Relaxed point defects in ScSbTe3 (R3m)

Each is one defect in a periodic cell, named by the atoms that it adds and removes. Nearby atoms may have rearranged, and its site needn't be the most stable one. Unless it was free, the lattice is the bulk crystal's, which may come from another functional.

Te in place of one Sc atom (Sb10Sc9Te31, charge -2, atomic moments summing to 0.6 μB), loosely relaxed in r2SCAN+rVV10:
50
Lattice="10.4979 -3.6366 0 -4.1992 2.4244 -10.204 0 14.5464 0" pbc="T T T"
Te -3.619 3.06 -9.595
Te 2.078 1.19 -8.753
Te -2.087 8.413 -8.79
Te -0.021 4.804 -8.692
Te 4.141 4.887 -8.726
Te 2.05 8.425 -8.71
Te 6.27 8.417 -8.712
Te -0.048 12.041 -8.715
Te 4.025 11.974 -8.608
Te -1.877 15.48 -8.569
Te 6.044 1.772 -8.376
Te 4.193 -0.065 -5.758
Te 2.111 3.639 -5.755
Te -2.114 3.648 -5.686
Te 6.451 3.851 -5.736
Te 0.036 7.304 -5.673
Te 4.235 7.295 -5.688
Te 2.093 10.88 -5.723
Te 6.326 10.934 -5.678
Te -2.057 10.978 -5.624
Te 0.056 14.524 -5.643
Sb 4.152 2.326 -4.104
Sb 8.41 2.48 -4.064
Sb 2.075 6.012 -4.053
Sb -0.016 2.395 -4.001
Sb 6.297 6.059 -3.953
Sb 4.187 9.693 -4.022
Sb 2.135 13.265 -4.014
Sb 6.338 -1.268 -3.904
Sb 8.407 9.704 -3.936
Sb 0.004 9.836 -3.855
Te 2.286 1.256 -2.124
Te 8.35 -2.372 -1.865
Te 6.237 1.219 -1.858
Te 2.087 8.419 -1.857
Te -0.011 4.802 -1.849
Te 4.161 4.804 -1.839
Te 8.372 4.823 -1.812
Te 6.293 8.501 -1.828
Te -0.008 12.145 -1.802
Te 4.187 12.079 -1.802
Sc 8.281 0.055 -0.139
Sc 6.232 3.625 -0.093
Sc -0.004 7.227 -0.065
Sc 4.193 7.204 -0.087
Sc 2.071 10.802 -0.097
Sc 4.142 -0.017 -0.049
Sc 1.98 3.397 -0.005
Sc 8.37 7.28 -0.018
Sc 6.31 10.835 -0.009

Sc in place of one Te atom (Sb10Sc11Te29, charge +1), relaxed in r2SCAN+rVV10:
50
Lattice="10.4979 -3.6366 0 -4.1992 2.4244 -10.204 0 14.5464 0" pbc="T T T"
Sc -0.104 2.399 -10.189
Sc -2.086 6.006 -10.183
Sc 6.286 5.979 -10.198
Sc 4.166 9.62 -10.153
Sc 2.028 13.198 -10.191
Sc -2.185 13.297 -10.179
Sc 2.016 6.061 -10.145
Sc -0.029 9.608 -10.103
Sc 6.195 13.131 -10.143
Te 6.239 1.105 -8.665
Te 2.096 1.155 -8.667
Te 4.14 4.706 -8.661
Te -0.041 4.769 -8.595
Te -2.179 8.389 -8.588
Te 6.248 8.367 -8.609
Te 4.1 12.042 -8.563
Te -0.113 12.059 -8.603
Te -2.118 15.66 -8.553
Te 2.062 8.421 -8.546
Sc 4.198 2.3 -7.082
Sb 0.261 13.999 -5.786
Te -2.024 3.499 -5.589
Te 0.001 7.272 -5.585
Te 4.151 7.366 -5.554
Te -2.197 10.786 -5.645
Te 6.283 10.905 -5.611
Te 2.048 3.519 -5.461
Te 6.302 3.609 -5.476
Te 4.052 -0.057 -5.362
Te 1.884 11.3 -5.387
Sb 8.465 9.58 -4.1
Sb 0.008 1.942 -4.006
Sb 6.32 -1.261 -3.923
Sb 8.482 2.26 -3.887
Sb 6.19 6.101 -3.871
Sb 2.089 6.197 -3.862
Sb -0.071 9.731 -3.914
Sb 4.107 9.902 -3.834
Sb 4.086 2.296 -3.675
Te 8.356 -2.574 -1.771
Te 0 4.77 -1.793
Te 2.058 8.414 -1.756
Te 2.005 1.133 -1.67
Te 6.245 1.162 -1.724
Te 4.14 4.84 -1.707
Te 8.32 4.758 -1.711
Te 6.186 8.408 -1.729
Te -0.077 12.033 -1.714
Te 4.177 12.08 -1.689
Sc 8.408 -0.093 -0.225

Sc in place of one Te atom (Sb10Sc11Te29, charge +3), relaxed in r2SCAN+rVV10:
50
Lattice="10.4979 -3.6366 0 -4.1992 2.4244 -10.204 0 14.5464 0" pbc="T T T"
Sc 2.091 6 -10.196
Sc 6.297 6.019 -10.165
Sc 0.009 9.671 -10.194
Sc 4.192 9.684 -10.201
Te 2.057 1.194 -8.658
Te 2.104 8.405 -8.669
Te 6.283 8.465 -8.68
Te 4.154 12.082 -8.655
Te -2.165 15.762 -8.67
Te 6.26 1.181 -8.627
Te 4.162 4.81 -8.617
Te -2.1 8.468 -8.617
Te -0.022 12.096 -8.648
Te -0.142 4.775 -8.544
Sc -2.271 3.52 -7.149
Te 4.255 -0.009 -5.66
Te -2.091 10.987 -5.654
Te 6.331 10.954 -5.669
Te 2.14 3.632 -5.605
Te 6.35 3.695 -5.621
Te 0.013 7.325 -5.613
Te 4.207 7.331 -5.629
Te 2.13 10.927 -5.647
Te 0.075 14.597 -5.605
Sb 6.6 -1.052 -4.375
Sb 4.266 2.413 -3.967
Sb 8.426 2.575 -3.963
Sb 0.018 9.77 -3.979
Sb 8.4 9.757 -3.956
Sb 0.072 2.392 -3.938
Sb 2.095 6.034 -3.924
Sb 6.296 6.167 -3.949
Sb 4.198 9.71 -3.927
Sb 2.177 13.293 -3.92
Te 1.976 1.255 -1.858
Te 8.347 -2.384 -1.78
Te 6.23 1.188 -1.767
Te 8.367 4.715 -1.823
Te 4.195 4.81 -1.777
Te 2.105 8.455 -1.798
Te 6.309 8.468 -1.792
Te -0.027 12.085 -1.781
Te 4.156 12.156 -1.767
Te -0.026 4.84 -1.734
Sc 2.109 10.797 -0.061
Sc 10.345 10.876 -0.11
Sc 4.233 -0.037 -0.049
Sc 8.293 0.034 -0.02
Sc 2.069 3.729 -0.045
Sc 6.263 10.899 -0.006

Sc in place of one Te atom (Sb10Sc11Te29, charge +5), relaxed in r2SCAN+rVV10:
50
Lattice="10.4979 -3.6366 0 -4.1992 2.4244 -10.204 0 14.5464 0" pbc="T T T"
Sc 2.07 6.052 -10.169
Sc 0.064 2.407 -10.147
Sc 6.243 6.106 -10.133
Sc -2.073 6.294 -10.09
Sc 4.145 9.612 -10.113
Sc -0.041 9.656 -10.109
Sc -2.108 13.359 -10.134
Sc 6.102 13.219 -9.969
Te 2.192 1.158 -8.834
Te 6.39 1.212 -8.761
Te -0.073 4.817 -8.702
Te -2.094 15.818 -8.683
Te 4.162 4.823 -8.615
Te 2.06 8.442 -8.571
Te 6.288 8.498 -8.593
Te -0.041 12.097 -8.603
Te -2.161 8.558 -8.491
Te 4.067 12.011 -8.519
Sc 2.2 1.098 -6.112
Te 4.642 -0.047 -5.676
Te 6.35 3.638 -5.669
Te 2.132 3.834 -5.665
Te 4.202 7.361 -5.653
Te 0.028 7.369 -5.583
Te -2.144 10.929 -5.586
Te 2.053 11.005 -5.554
Te -0.219 14.445 -5.583
Te -1.938 3.602 -5.514
Te 6.328 10.897 -5.546
Sb 4.36 2.426 -3.955
Sb 6.249 6.049 -3.981
Sb 8.449 2.457 -3.916
Sb -0.126 9.687 -3.874
Sb 4.165 9.718 -3.947
Sb 0.039 2.477 -3.841
Sb 2.15 6.323 -3.802
Sb 1.962 13.21 -3.802
Sb 6.446 -1.357 -3.727
Sb 8.196 9.554 -3.74
Te 6.283 1.203 -1.775
Te 0.079 4.911 -1.797
Te 4.162 4.85 -1.755
Te 8.382 4.865 -1.755
Te 6.259 8.411 -1.76
Te 4.19 12.168 -1.761
Te 8.437 -2.477 -1.723
Te 2.082 8.481 -1.73
Te 0.012 12.208 -1.711
Sc 8.554 0.093 -0.063
Sc 6.244 10.745 -0.01

Sc in place of one Te atom (Sb10Sc11Te29, charge -1), loosely relaxed in r2SCAN+rVV10:
50
Lattice="10.4979 -3.6366 0 -4.1992 2.4244 -10.204 0 14.5464 0" pbc="T T T"
Sc -0.176 2.442 -10.193
Sc -2.15 6.088 -10.182
Sc 1.959 6.08 -10.178
Sc 6.152 13.246 -10.16
Sc -2.137 13.325 -10.167
Sc 2.023 13.282 -10.199
Sc 4.098 9.648 -10.142
Sc -0.075 9.724 -10.109
Te 4.111 4.821 -8.674
Te 2.025 1.235 -8.639
Te 6.166 1.209 -8.648
Te -0.095 4.831 -8.594
Te 2.01 8.441 -8.574
Te 6.233 8.443 -8.628
Te -2.198 8.457 -8.593
Te -0.072 12.134 -8.571
Te 4.094 12.077 -8.572
Te -2.213 15.736 -8.602
Sc 4.066 2.468 -7.065
Te -0.047 7.246 -5.605
Te 4.187 7.353 -5.595
Te -2.17 10.906 -5.594
Te 2.015 10.931 -5.56
Te 6.244 10.965 -5.616
Sb -0.119 14.758 -5.629
Te -2.035 3.556 -5.486
Te 6.25 3.668 -5.479
Te 4.088 0.01 -5.435
Te 1.917 3.511 -5.36
Sb 8.483 9.84 -4.071
Sb 2.08 6.098 -3.972
Sb 1.663 13.458 -3.961
Sb 6.406 -1.216 -3.903
Sb 8.39 2.236 -3.923
Sb 6.247 6.153 -3.869
Sb -0.102 9.675 -3.93
Sb 4.129 9.804 -3.884
Sb 3.964 2.4 -3.678
Te -0.037 4.859 -1.776
Te 2.04 8.475 -1.756
Te 8.302 -2.488 -1.725
Te 1.965 1.212 -1.655
Te 6.206 1.223 -1.731
Te 8.3 4.827 -1.702
Te 4.102 4.887 -1.715
Te 6.2 8.431 -1.691
Te -0.096 12.094 -1.724
Te 4.14 12.108 -1.687
Sc 8.351 -0.023 -0.213
Sc 10.486 3.624 -0.013

Sc in place of one Te atom (Sb10Sc11Te29, charge -3), loosely relaxed in r2SCAN+rVV10:
50
Lattice="10.4979 -3.6366 0 -4.1992 2.4244 -10.204 0 14.5464 0" pbc="T T T"
Sc 2.008 6.009 -10.198
Sc -4.193 9.599 -10.203
Sc 0.039 9.592 -10.193
Sc 4.188 9.626 -10.155
Sc 2.034 13.216 -10.185
Sc 6.211 13.181 -10.173
Sc -2.151 13.267 -10.18
Te 6.213 1.133 -8.655
Te -2.107 8.392 -8.679
Te 2.07 1.16 -8.632
Te -0.058 4.769 -8.627
Te 4.15 4.758 -8.638
Te 2.075 8.381 -8.584
Te 6.272 8.361 -8.599
Te -0.057 12 -8.626
Te 4.112 12.044 -8.577
Te -2.166 15.658 -8.61
Sc 4.209 2.346 -6.935
Sb 0.102 14.395 -5.768
Te 6.529 3.813 -5.68
Te -2.145 3.607 -5.589
Te 1.875 3.648 -5.627
Te -0.003 7.239 -5.553
Te 4.196 7.301 -5.564
Te -2.096 10.869 -5.599
Te 6.237 10.908 -5.638
Te 3.915 -0.245 -5.472
Te 2.034 11.018 -5.385
Sb 4.004 2.211 -4.051
Sb 8.557 9.736 -4.13
Sb 6.219 -1.257 -3.985
Sb -0.065 1.958 -4.024
Sb 8.37 2.311 -3.911
Sb 2.073 6.03 -3.899
Sb 6.267 6.098 -3.871
Sb 0.023 9.714 -3.897
Sb 4.104 9.779 -3.909
Te 6.209 1.16 -1.75
Te -0.042 4.8 -1.765
Te 4.153 4.784 -1.751
Te 2.073 8.399 -1.753
Te 8.335 -2.513 -1.735
Te 8.339 4.75 -1.679
Te 6.291 8.402 -1.706
Te -0.05 12.027 -1.695
Te 4.177 12.05 -1.676
Te 1.969 1.135 -1.61
Sc 8.354 -0.061 -0.098
Sc 4.062 -0.042 -0.014
Sc 2.065 3.56 -0.025

Sc in place of one Te atom (Sb10Sc11Te29, charge +2, atomic moments summing to 0.6 μB), relaxed in r2SCAN+rVV10:
50
Lattice="10.4979 -3.6366 0 -4.1992 2.4244 -10.204 0 14.5464 0" pbc="T T T"
Sc 2.102 5.963 -10.171
Sc -4.172 9.603 -10.196
Sc 0.022 9.654 -10.196
Sc 4.199 9.709 -10.185
Te 2.073 1.187 -8.655
Te 2.121 8.397 -8.668
Te 6.287 8.43 -8.701
Te 0.005 12.081 -8.668
Te 4.175 12.102 -8.668
Te 4.209 4.782 -8.622
Te -2.076 8.436 -8.629
Te -2.146 15.702 -8.644
Te 6.321 1.141 -8.548
Te -0.096 4.76 -8.509
Sc -2.15 3.409 -7.008
Te 4.167 0.029 -5.662
Te 2.179 3.677 -5.66
Te 6.295 10.954 -5.669
Te 0.031 14.612 -5.662
Te 6.318 3.703 -5.581
Te -0.003 7.325 -5.581
Te 4.204 7.34 -5.622
Te -2.088 10.992 -5.648
Te 2.107 10.967 -5.628
Sb 6.51 -1.046 -4.408
Sb -0.257 2.632 -4.436
Sb 0.024 9.792 -3.966
Sb 4.182 2.416 -3.912
Sb 8.386 2.621 -3.894
Sb 2.081 6.022 -3.916
Sb 6.285 6.178 -3.946
Sb 4.171 9.731 -3.92
Sb 8.398 9.79 -3.949
Sb 2.122 13.397 -3.886
Te 8.405 -2.377 -1.799
Te 2.084 1.198 -1.764
Te 8.363 4.712 -1.813
Te 4.21 4.789 -1.757
Te 2.103 8.436 -1.797
Te 6.321 8.479 -1.797
Te -0.029 12.098 -1.77
Te 4.162 12.138 -1.774
Te 6.263 1.175 -1.742
Te 0.003 4.783 -1.747
Sc 4.194 -0.023 -0.069
Sc 2.125 10.786 -0.06
Sc 10.418 10.911 -0.089
Sc 8.336 -0.015 -0.008
Sc 2.086 3.648 -0.019
Sc 6.285 10.933 -0.037

Sc in place of one Te atom (Sb10Sc11Te29, charge +4, atomic moments summing to 0.5 μB), relaxed in r2SCAN+rVV10:
50
Lattice="10.4979 -3.6366 0 -4.1992 2.4244 -10.204 0 14.5464 0" pbc="T T T"
Sc 2.069 6.055 -10.177
Sc 6.251 6.106 -10.152
Sc 0.092 2.385 -10.127
Sc -2.09 6.289 -10.107
Sc 4.147 9.615 -10.129
Sc -0.048 9.666 -10.123
Sc -2.103 13.372 -10.139
Sc 6.109 13.231 -9.972
Te 2.187 1.141 -8.749
Te 6.383 1.224 -8.736
Te -0.085 4.819 -8.718
Te -2.094 15.825 -8.666
Te 4.168 4.828 -8.631
Te 2.049 8.447 -8.587
Te 6.289 8.497 -8.604
Te -0.036 12.096 -8.611
Te -2.159 8.557 -8.515
Te 4.073 12.014 -8.531
Sc 2.236 1.157 -5.964
Te 4.634 -0.143 -5.73
Te 2.108 3.924 -5.708
Te 6.302 3.602 -5.648
Te 0.014 7.379 -5.576
Te 4.2 7.367 -5.646
Te -2.144 10.918 -5.59
Te 2.063 11.005 -5.556
Te -0.204 14.433 -5.602
Te -1.911 3.605 -5.507
Te 6.344 10.889 -5.547
Sb 6.241 6.009 -3.99
Sb 4.23 2.375 -3.918
Sb 8.418 2.442 -3.924
Sb -0.102 9.713 -3.877
Sb 4.16 9.734 -3.943
Sb 6.478 -1.325 -3.763
Sb 0.14 2.419 -3.83
Sb 2.13 6.306 -3.811
Sb 1.997 13.299 -3.819
Sb 8.209 9.544 -3.747
Te 6.255 1.202 -1.776
Te 4.155 4.828 -1.772
Te 0.056 4.886 -1.798
Te 8.38 4.862 -1.754
Te 6.264 8.413 -1.758
Te 4.194 12.177 -1.756
Te 8.458 -2.47 -1.731
Te 2.085 8.498 -1.732
Te 0.03 12.227 -1.708
Sc 8.524 0.066 -0.04
Sc 6.249 10.765 -0.01

Sc in place of one Te atom (Sb10Sc11Te29, charge -2, atomic moments summing to 0.6 μB), loosely relaxed in r2SCAN+rVV10:
50
Lattice="10.4979 -3.6366 0 -4.1992 2.4244 -10.204 0 14.5464 0" pbc="T T T"
Sc 2.021 6.017 -10.186
Sc -4.191 9.605 -10.193
Sc 0.016 9.596 -10.153
Sc 4.193 9.617 -10.166
Sc -2.15 13.277 -10.185
Te 2.057 1.139 -8.659
Te 6.224 1.106 -8.667
Te 4.15 4.747 -8.635
Te -0.05 4.761 -8.623
Te -2.133 8.385 -8.619
Te 2.08 8.379 -8.584
Te 6.279 8.365 -8.597
Te -0.055 12.018 -8.62
Te 4.117 12.049 -8.597
Te -2.169 15.677 -8.629
Sc 4.177 2.307 -7.024
Sb 0.089 14.39 -5.768
Te -2.143 3.609 -5.622
Te 6.386 3.693 -5.574
Te 0 7.241 -5.566
Te 4.199 7.295 -5.57
Te -2.096 10.865 -5.622
Te 6.221 10.922 -5.647
Te 1.955 3.607 -5.549
Te 3.91 -0.159 -5.386
Te 2.044 10.996 -5.44
Sb -0.107 1.981 -4.051
Sb 8.556 9.731 -4.142
Sb 6.239 -1.26 -3.987
Sb 4.011 2.245 -3.858
Sb 8.406 2.293 -3.906
Sb 2.084 6.097 -3.878
Sb 6.28 6.126 -3.869
Sb 0.029 9.731 -3.921
Sb 4.1 9.795 -3.928
Te 8.334 -2.522 -1.762
Te 6.214 1.164 -1.756
Te -0.028 4.801 -1.763
Te 2.073 8.398 -1.75
Te 1.999 1.161 -1.676
Te 8.349 4.744 -1.689
Te 4.157 4.805 -1.742
Te 6.272 8.375 -1.711
Te -0.04 12.022 -1.717
Te 4.178 12.053 -1.702
Sc 8.366 -0.071 -0.13
Sc 4.068 -0.043 -0.023
Sc 2.087 3.579 -0.006
Sc 10.397 10.74 0
Sc 6.223 10.774 -0.006

One interstitial Sc atom (Sb19Sc20Te57, charge +3), relaxed in r2SCAN+rVV10:
96
Lattice="-4.1992 9.6976 -10.204 -14.6971 3.6366 0 -4.1992 12.122 10.204" pbc="T T T"
Te -16.78 12.12 -8.67
Te -12.611 12.122 -8.661
Te -8.401 12.139 -8.653
Te -16.772 14.556 -5.753
Te -8.401 7.288 -5.73
Te -4.169 7.292 -5.743
Te -14.668 10.937 -5.713
Te -10.492 10.932 -5.726
Te -6.284 10.92 -5.743
Te -12.599 14.584 -5.71
Te -8.372 14.586 -5.708
Sb -6.322 6.066 -4.064
Sb -4.207 9.693 -4.065
Sb -6.31 13.319 -4.06
Sb -16.824 16.951 -4.067
Sb -10.507 6.054 -3.991
Sb -12.592 9.72 -4.004
Sb -8.423 9.695 -4.047
Sb -16.799 9.754 -4.014
Sb -14.717 13.337 -4.028
Sb -10.526 13.355 -4.038
Sb -12.695 16.946 -3.94
Sb -8.302 16.924 -3.917
Te -6.274 8.446 -1.863
Te -8.428 12.165 -1.856
Te -18.848 15.79 -1.855
Te -8.374 4.845 -1.827
Te -4.178 4.831 -1.821
Te -12.581 4.862 -1.804
Te -14.681 8.491 -1.816
Te -10.465 8.501 -1.805
Te -16.795 12.141 -1.808
Te -12.598 12.153 -1.822
Te -14.672 15.783 -1.812
Te -10.504 15.781 -1.807
Te -6.296 15.761 -1.803
Te -16.759 19.409 -1.812
Te -12.587 19.397 -1.763
Te -8.38 19.395 -1.776
Sc -6.308 10.911 -0.319
Sc -8.387 7.206 -0.072
Sc -4.223 7.219 -0.069
Sc -10.56 10.947 -0.072
Sc -16.763 14.587 -0.065
Sc -8.491 14.567 -0.054
Sc -18.83 18.189 -0.059
Sc -14.688 3.645 0.005
Sc -6.317 3.619 -0.01
Sc -10.501 3.652 -0.023
Sc -2.099 3.652 0.015
Sc -12.587 7.279 -0.026
Sc -14.714 10.939 -0.033
Sc -12.609 14.55 -0.008
Sc -14.701 18.175 0.022
Sc -10.507 18.171 0.02
Sc -20.992 21.806 0.002
Sc -16.786 21.823 -0.004
Sc -12.615 21.829 0.021
Te -14.684 6.077 1.54
Te -10.477 6.083 1.526
Te -6.292 6.064 1.529
Te -16.808 9.733 1.526
Te -12.601 9.719 1.515
Te -8.364 9.719 1.452
Te -4.224 9.711 1.457
Te -10.51 13.325 1.544
Te -6.301 13.315 1.457
Te -14.726 13.352 1.532
Te -16.81 16.961 1.548
Te -18.891 20.579 1.522
Te -10.495 20.61 1.547
Te -8.389 16.949 1.55
Te -12.606 16.963 1.564
Te -14.711 20.601 1.562
Sc -6.283 10.923 2.999
Te -14.677 8.504 4.457
Te -10.491 8.498 4.512
Te -16.751 12.121 4.543
Te -12.56 12.117 4.518
Te -14.683 15.754 4.537
Te -10.457 15.764 4.496
Te -6.272 15.811 4.534
Te -16.785 19.416 4.536
Te -8.391 12.143 4.647
Te -18.858 15.784 4.65
Te -6.274 8.479 4.65
Sb -14.672 10.883 6.191
Sb -12.578 14.541 6.204
Sb -10.556 10.857 6.273
Sb -16.716 14.484 6.297
Sb -8.382 14.664 6.273
Sb -18.914 18.302 6.293
Sb -6.288 10.919 6.48
Te -14.685 13.348 8.389
Te -10.481 13.337 8.407
Te -6.287 13.354 8.434

Te in place of one Sb atom (Sb18Sc19Te58, charge +1), relaxed in r2SCAN+rVV10:
95
Lattice="-4.1992 9.6976 -10.204 -14.6971 3.6366 0 -4.1992 12.122 10.204" pbc="T T T"
Te -16.806 12.113 -8.661
Te -12.603 12.116 -8.663
Te -8.382 12.104 -8.634
Te -16.724 14.582 -5.756
Te -4.18 7.249 -5.721
Te -8.391 7.272 -5.678
Te -14.67 10.908 -5.681
Te -10.478 10.913 -5.679
Te -6.294 10.927 -5.714
Te -12.56 14.559 -5.682
Te -8.379 14.563 -5.678
Te -18.882 18.2 -5.682
Te -4.206 9.681 -4.083
Sb -10.519 6.041 -3.996
Sb -6.33 6.037 -3.973
Sb -16.779 9.671 -3.976
Sb -12.601 9.682 -3.992
Sb -8.424 9.68 -3.979
Sb -14.677 13.334 -3.995
Sb -10.493 13.334 -3.98
Sb -6.307 13.36 -3.975
Sb -16.789 16.989 -3.996
Sb -12.596 16.975 -3.982
Sb -8.408 16.981 -3.983
Te -4.185 4.846 -1.792
Te -12.582 4.855 -1.797
Te -8.381 4.86 -1.79
Te -14.695 8.496 -1.813
Te -10.478 8.484 -1.795
Te -6.281 8.494 -1.808
Te -16.808 12.142 -1.834
Te -12.597 12.134 -1.816
Te -8.391 12.137 -1.8
Te -18.883 15.74 -1.831
Te -14.685 15.762 -1.809
Te -10.485 15.768 -1.796
Te -6.294 15.755 -1.803
Te -16.786 19.385 -1.814
Te -12.586 19.397 -1.804
Te -8.387 19.395 -1.796
Sc -10.517 3.608 -0.013
Sc -6.301 3.622 0.001
Sc -2.109 3.629 -0.009
Sc -12.625 7.263 -0.013
Sc -8.415 7.261 -0.004
Sc -4.209 7.27 -0.017
Sc -14.707 10.907 -0.025
Sc -10.508 10.914 -0.019
Sc -6.309 10.91 -0.02
Sc -16.81 14.541 -0.024
Sc -12.612 14.549 -0.015
Sc -8.419 14.544 0
Sc -18.908 18.177 -0.02
Sc -14.706 18.169 -0.015
Sc -10.514 18.181 -0.007
Sc -21.006 21.817 -0.014
Sc -16.802 21.813 -0.017
Sc -12.61 21.806 -0.014
Te -14.705 6.056 1.541
Te -6.307 6.061 1.537
Te -16.8 9.704 1.528
Te -12.609 9.698 1.525
Te -8.406 9.691 1.53
Te -4.211 9.697 1.531
Te -14.712 13.327 1.526
Te -10.512 13.335 1.543
Te -6.303 13.332 1.533
Te -16.812 16.963 1.527
Te -12.605 16.968 1.546
Te -18.901 20.603 1.528
Te -14.704 20.597 1.536
Te -10.504 20.608 1.538
Te -10.534 6.038 1.573
Te -8.4 16.992 1.568
Te -10.467 8.512 4.522
Te -6.279 8.499 4.523
Te -16.784 12.136 4.522
Te -12.584 12.134 4.523
Te -8.377 12.131 4.526
Te -18.882 15.761 4.52
Te -14.688 15.754 4.519
Te -10.486 15.763 4.531
Te -6.279 15.755 4.529
Te -16.778 19.392 4.517
Sb -14.709 10.916 6.213
Sb -10.498 10.917 6.221
Sb -6.305 10.906 6.222
Sb -16.809 14.539 6.218
Sb -12.615 14.534 6.217
Sb -8.406 14.536 6.229
Sb -18.899 18.163 6.216
Te -14.685 13.333 8.401
Te -10.484 13.342 8.408
Te -6.288 13.339 8.407
Sc -4.211 12.115 10.187

Sb in place of one Te atom (Sb20Sc19Te56, charge -1), relaxed in r2SCAN+rVV10:
95
Lattice="-4.1992 9.6976 -10.204 -14.6971 3.6366 0 -4.1992 12.122 10.204" pbc="T T T"
Te -16.811 12.118 -8.688
Te -12.596 12.115 -8.689
Te -8.413 12.122 -8.703
Sb -4.194 7.281 -5.903
Te -8.387 7.298 -5.719
Te -14.686 10.932 -5.71
Te -10.498 10.918 -5.695
Te -6.289 10.914 -5.715
Te -16.776 14.548 -5.712
Te -8.375 14.546 -5.692
Te -12.584 14.555 -5.698
Te -18.878 18.182 -5.691
Sb -6.215 6.115 -4.128
Sb -4.212 9.576 -4.119
Sb -16.909 9.755 -4.122
Sb -10.485 6.067 -3.993
Sb -12.638 9.694 -3.993
Sb -8.407 9.689 -4.01
Sb -14.724 13.321 -4.006
Sb -10.513 13.321 -4.007
Sb -6.294 13.299 -3.995
Sb -16.824 16.938 -3.992
Sb -12.613 16.964 -4.006
Sb -8.402 16.954 -4.001
Te -12.589 4.848 -1.816
Te -8.418 4.838 -1.804
Te -4.191 4.849 -1.831
Te -14.664 8.469 -1.794
Te -10.486 8.485 -1.82
Te -6.296 8.488 -1.828
Te -16.786 12.128 -1.821
Te -12.592 12.122 -1.819
Te -8.392 12.124 -1.824
Te -18.888 15.792 -1.793
Te -14.689 15.765 -1.814
Te -10.492 15.76 -1.817
Te -6.291 15.765 -1.813
Te -16.787 19.403 -1.813
Te -12.59 19.396 -1.817
Te -8.389 19.397 -1.82
Sc -6.318 3.642 -0.054
Sc -4.219 7.265 -0.055
Sc -10.496 3.642 -0.038
Sc -2.112 3.635 -0.049
Sc -12.621 7.268 -0.029
Sc -8.413 7.255 -0.043
Sc -14.718 10.891 -0.043
Sc -10.515 10.895 -0.04
Sc -6.308 10.901 -0.049
Sc -16.823 14.539 -0.042
Sc -12.617 14.534 -0.038
Sc -8.416 14.533 -0.041
Sc -18.913 18.161 -0.029
Sc -14.719 18.175 -0.031
Sc -10.514 18.174 -0.044
Sc -21.006 21.813 -0.037
Sc -16.814 21.815 -0.036
Sc -12.618 21.818 -0.044
Te -14.716 6.047 1.522
Te -10.506 6.061 1.524
Te -6.301 6.06 1.512
Te -16.813 9.692 1.513
Te -12.604 9.698 1.525
Te -8.405 9.688 1.503
Te -4.213 9.688 1.512
Te -14.711 13.325 1.509
Te -10.509 13.322 1.51
Te -6.321 13.324 1.521
Te -16.801 16.965 1.531
Te -12.607 16.964 1.514
Te -8.414 16.964 1.516
Te -18.908 20.608 1.519
Te -14.708 20.607 1.514
Te -10.513 20.604 1.509
Te -10.489 8.484 4.511
Te -6.277 8.492 4.51
Te -16.776 12.132 4.514
Te -12.573 12.135 4.519
Te -8.379 12.13 4.505
Te -18.877 15.778 4.517
Te -14.676 15.775 4.513
Te -10.474 15.762 4.484
Te -6.29 15.765 4.492
Te -16.781 19.413 4.515
Sb -14.701 10.905 6.208
Sb -10.507 10.899 6.203
Sb -6.308 10.909 6.202
Sb -16.802 14.555 6.211
Sb -12.592 14.569 6.212
Sb -8.409 14.558 6.194
Sb -18.914 18.21 6.21
Te -14.69 13.329 8.386
Te -10.492 13.336 8.379
Te -6.292 13.336 8.38
Sc -4.207 12.116 10.16
